Relaxed crystal structures

K3NbSe4 (I-43m), relaxed in r2SCAN+rVV10:
{"group": "I-43m", "cell": {"a": 7.943}, "sites": [["Nb", "2a", 0, 0, 0], ["K", "6b", 0, 0.5, 0.5], ["Se", "8c", 0.1757, 0.1757, 0.1757]]}

Ba3BeSe4 (I-43m), relaxed in r2SCAN+rVV10:
{"group": "I-43m", "cell": {"a": 7.71}, "sites": [["Be", "2a", 0, 0, 0], ["Ba", "6b", 0, 0.5, 0.5], ["Se", "8c", 0.1774, 0.1774, 0.1774]]}

Mg3BeSe4 (P-43m), relaxed in r2SCAN+rVV10:
{"group": "P-43m", "cell": {"a": 5.735}, "sites": [["Be", "1a", 0, 0, 0], ["Mg", "3c", 0, 0.5, 0.5], ["Se", "4e", 0.2299, 0.2299, 0.2299]]}
